Relaxed structures: GaAs0.5625P0.4375/In0.5625Ga0.4375P on GaAs(001)

Each layer is strained to the substrate's lattice, and an alloy is one quasirandom cell.

A superlattice of the two layers (As15Ga35In13P33), relaxed in r2SCAN:
96
Lattice="7.9917 0 0 0 7.9917 0 0 0 33.5727" pbc="T T T"
Ga 4.009 4.008 0.632
Ga 7.976 4.019 0.633
Ga 7.935 7.96 0.642
Ga 4.049 7.977 0.665
As 2 4.001 2.03
As 5.989 4.02 2.043
As 1.995 7.983 2.017
P 5.994 7.962 2.026
Ga 5.993 1.947 3.353
Ga 1.996 1.992 3.424
Ga 5.956 6.039 3.42
Ga 2.04 5.997 3.452
As 4.02 1.986 4.795
As 7.965 1.987 4.8
P 4.015 6.003 4.788
As 7.977 6.002 4.806
Ga 4.049 4.048 6.149
Ga 7.936 3.996 6.198
Ga 4.042 7.937 6.165
Ga 7.943 7.989 6.216
As 2.009 4.009 7.539
P 5.979 4.009 7.54
As 2.011 7.976 7.541
P 5.977 7.976 7.542
Ga 5.945 1.996 8.838
Ga 2.049 1.99 8.919
Ga 5.992 5.993 8.882
Ga 1.997 6 8.967
P 4.02 1.989 10.227
As 7.971 1.984 10.244
P 4.019 5.999 10.23
P 7.967 6.006 10.246
Ga 4.009 3.994 11.52
Ga 7.981 4.046 11.577
Ga 7.938 7.94 11.64
Ga 4.048 7.989 11.554
As 2.02 4.008 12.943
As 5.974 4 12.955
As 2.038 7.975 12.963
P 5.953 7.978 12.97
Ga 2.023 2.003 14.343
Ga 5.97 1.956 14.313
Ga 5.916 6.025 14.332
Ga 2.084 5.984 14.39
As 7.973 6.021 15.64
As 7.985 1.968 15.68
As 4.005 2.071 15.78
P 4.026 5.925 15.765
In 7.964 4.015 17.244
Ga 4.029 4.054 17.231
In 4.013 7.944 17.297
In 7.97 7.968 17.33
P 2.099 4.092 18.608
P 5.898 4.004 18.704
P 2.005 7.895 18.812
P 5.981 0.004 18.885
In 2.02 2.062 20.126
Ga 5.966 2.061 20.109
Ga 2.015 5.927 20.093
Ga 5.977 5.941 20.101
P 3.997 5.895 21.422
P 7.989 5.883 21.395
P 4.109 2.101 21.544
P 7.875 2.109 21.501
Ga 4.031 4.038 22.878
Ga 7.952 4.033 22.866
In 4.031 7.956 22.886
In 7.948 7.959 22.882
P 1.997 4.004 24.127
P 5.992 4.106 24.25
P 2.003 0.011 24.344
P 5.978 7.888 24.464
In 2.023 2.075 25.77
In 5.975 2.065 25.775
In 2.021 5.934 25.764
Ga 5.981 5.932 25.765
P 7.886 5.957 27.131
P 4.111 5.872 27.223
P 0.005 2.019 27.259
P 3.998 2.127 27.351
Ga 4.04 4.041 28.735
In 7.962 4.033 28.742
In 7.946 7.943 28.682
In 4.037 7.958 28.678
P 2.102 4.115 30.105
P 1.997 7.871 30.144
P 5.902 4 30.218
P 5.99 0.001 30.277
In 2.009 2.001 31.509
Ga 2.02 5.989 31.54
Ga 5.976 2.012 31.558
Ga 5.972 5.983 31.55
P 7.989 5.979 32.849
P 7.9 2.005 32.935
P 3.998 6 32.89
P 4.082 1.989 32.956
